Relaxed point defects in AlTiAcSrO6 (R3m)

Each is one defect in a periodic cell, named by the atoms that it adds and removes. Nearby atoms may have rearranged, and its site needn't be the most stable one. Unless it was free, the lattice is the bulk crystal's, which may come from another functional.

One interstitial Au atom (Ac6Al6AuO36Sr6Ti6, charge +3), loosely relaxed in r2SCAN:
61
Lattice="-8.2282 -4.7505 0 -8.2282 4.7505 0 -2.7427 -1.5835 -8.995" pbc="T T T"
Al -2.803 -1.586 -8.954
Al -8.256 -1.534 -8.97
Al -13.699 -1.594 -8.889
O -13.726 -3.14 -7.863
Ac -11.053 -3.129 -7.854
Ac -5.533 -3.142 -7.913
O -12.382 -0.775 -7.88
O -9.618 -0.753 -7.904
O -6.9 -0.773 -7.861
O -4.159 -0.802 -7.858
O -11.024 1.61 -7.889
Ac -8.268 1.612 -7.889
O -9.68 -5.549 -7.789
O -8.277 -3.108 -7.787
O -15.118 -0.772 -7.847
Al -11 0.031 -6.895
Al -5.517 0.022 -6.827
Al -8.262 -4.753 -6.742
O -12.376 -3.969 -5.66
Ac -13.713 -1.574 -5.661
O -10.974 -1.598 -5.746
Ac -8.23 -1.573 -5.733
O -5.526 -1.555 -5.667
Ac -2.762 -1.59 -5.686
O -12.349 0.789 -5.663
O -9.59 0.813 -5.745
O -6.85 0.823 -5.673
O -9.62 -3.987 -5.635
O -6.901 -3.959 -5.645
O -16.459 -1.549 -5.636
Ti -5.59 -3.105 -4.607
Ti -11.005 -3.19 -4.526
Ti -8.227 1.62 -4.537
Sr -10.572 -0.229 -3.817
O -9.57 -2.402 -3.431
O -6.85 -2.385 -3.376
O -12.347 -2.325 -3.41
O -4.125 -2.331 -3.417
O -13.755 -0.019 -3.415
O -8.187 -0.014 -3.441
O -2.781 -0.004 -3.382
O -9.646 2.355 -3.402
O -6.861 2.396 -3.386
Sr -8.235 -4.687 -3.313
Sr -5.543 -0.025 -3.327
Ti -13.829 -1.7 -2.189
Ti -8.28 -1.557 -2.174
Ti -2.699 -1.428 -2.2
Au -12.358 0.801 -2.249
O -8.309 -3.162 -1.073
Sr -10.977 -3.114 -1.085
O -15.083 -0.76 -1.089
O -12.306 -0.777 -1.063
O -9.638 -0.761 -1.123
O -4.138 -0.805 -1.081
O -1.368 -0.784 -1.107
O -6.895 -0.729 -1.092
O -10.968 1.553 -1.061
Sr -8.278 1.557 -1.107
O -5.471 1.574 -1.108
Sr -5.937 -2.914 -0.694

One interstitial Au atom (Ac6Al6AuO36Sr6Ti6, charge +1), loosely relaxed in r2SCAN:
61
Lattice="-8.2282 -4.7505 0 -8.2282 4.7505 0 -2.7427 -1.5835 -8.995" pbc="T T T"
Al -2.816 -1.564 -8.965
Al -13.687 -1.524 -8.952
O -13.753 -3.149 -7.93
Ac -11.055 -3.119 -7.861
Ac -5.519 -3.122 -7.872
O -6.893 -0.788 -7.885
O -15.118 -0.748 -7.878
O -9.601 -0.712 -7.929
O -11.069 1.601 -7.919
Ac -8.253 1.625 -7.928
O -9.661 -5.578 -7.795
O -8.353 -3.097 -7.828
O -12.348 -0.863 -7.8
O -4.144 -0.78 -7.846
Al -10.982 0.025 -6.88
Al -5.521 0.015 -6.83
Al -8.263 -4.739 -6.75
O -6.927 -3.84 -5.767
O -9.612 0.846 -5.756
O -12.392 -3.931 -5.682
Ac -13.725 -1.588 -5.7
O -10.901 -1.6 -5.743
Ac -8.196 -1.578 -5.74
Ac -2.785 -1.597 -5.674
O -5.535 -1.545 -5.665
O -6.868 0.828 -5.722
O -9.635 -4.009 -5.644
O -16.419 -1.527 -5.613
O -12.344 0.761 -5.638
Ti -10.999 -3.217 -4.502
Ti -5.588 -3.207 -4.522
Ti -8.203 1.631 -4.518
Sr -10.592 -0.243 -3.789
O -14.149 -0.228 -3.705
O -4.139 -2.217 -3.519
O -8.205 -0.079 -3.51
O -9.573 -2.425 -3.406
O -12.342 -2.263 -3.449
O -2.809 0.01 -3.396
O -9.643 2.356 -3.405
Sr -8.313 -4.703 -3.324
O -6.857 -2.418 -3.341
Sr -5.525 -0.024 -3.336
O -6.87 2.213 -3.32
Au -12.364 0.91 -2.344
Ti -13.796 -1.573 -2.25
Ti -8.273 -1.546 -2.18
Ti -2.704 -1.517 -2.123
O -9.641 -0.717 -1.159
O -1.384 -0.633 -1.163
Sr -11.003 -3.097 -1.107
O -4.161 -0.814 -1.085
O -15.109 -0.727 -1.114
O -12.334 -0.723 -1.105
O -6.889 -0.692 -1.128
Sr -8.22 1.599 -1.108
O -5.433 1.633 -1.118
O -8.295 -3.106 -1.028
O -10.702 1.741 -0.869
Sr -5.908 -2.93 -0.723
Al -5.515 0.074 -0.009

One interstitial Au atom (Ac6Al6AuO36Sr6Ti6, charge +2, atomic moments summing to 0.9 μB), loosely relaxed in r2SCAN:
61
Lattice="-8.2282 -4.7505 0 -8.2282 4.7505 0 -2.7427 -1.5835 -8.995" pbc="T T T"
Al -2.81 -1.577 -8.969
Al -8.265 -1.521 -8.99
Al -13.712 -1.576 -8.93
O -13.719 -3.131 -7.868
Ac -11.062 -3.114 -7.863
Ac -5.531 -3.138 -7.921
O -15.126 -0.759 -7.864
O -12.381 -0.789 -7.866
O -6.905 -0.757 -7.892
O -4.156 -0.785 -7.87
O -9.62 -0.736 -7.919
O -11.039 1.616 -7.9
Ac -8.263 1.62 -7.905
O -9.677 -5.546 -7.798
O -8.303 -3.093 -7.81
Al -10.997 0.035 -6.893
Al -5.52 0.026 -6.838
Al -8.26 -4.737 -6.749
O -9.596 0.826 -5.752
O -12.379 -3.965 -5.661
O -6.906 -3.907 -5.703
Ac -13.717 -1.562 -5.674
O -10.959 -1.589 -5.749
Ac -8.22 -1.568 -5.744
O -5.55 -1.552 -5.71
Ac -2.768 -1.58 -5.69
O -12.343 0.792 -5.664
O -6.856 0.829 -5.695
O -9.624 -3.982 -5.65
O -16.446 -1.532 -5.635
Ti -5.577 -3.108 -4.592
Ti -10.999 -3.195 -4.518
Ti -8.215 1.633 -4.534
Sr -10.575 -0.22 -3.799
O -4.131 -2.194 -3.525
O -13.891 -0.073 -3.528
O -8.191 -0.022 -3.462
O -9.56 -2.393 -3.442
O -6.849 -2.375 -3.38
O -12.343 -2.3 -3.428
O -2.755 0.029 -3.371
O -6.867 2.349 -3.373
O -9.648 2.359 -3.417
Sr -8.247 -4.69 -3.322
Sr -5.54 -0.003 -3.339
Au -12.395 0.83 -2.321
Ti -13.805 -1.654 -2.197
Ti -8.272 -1.552 -2.183
Ti -2.722 -1.462 -2.197
Sr -10.987 -3.115 -1.098
O -8.302 -3.148 -1.075
O -9.639 -0.754 -1.14
O -4.156 -0.804 -1.094
O -1.374 -0.753 -1.131
O -15.095 -0.748 -1.099
O -6.899 -0.723 -1.103
Sr -8.275 1.58 -1.115
O -5.485 1.581 -1.131
O -12.321 -0.828 -1.034
O -10.907 1.606 -1.026
Sr -5.921 -2.917 -0.701
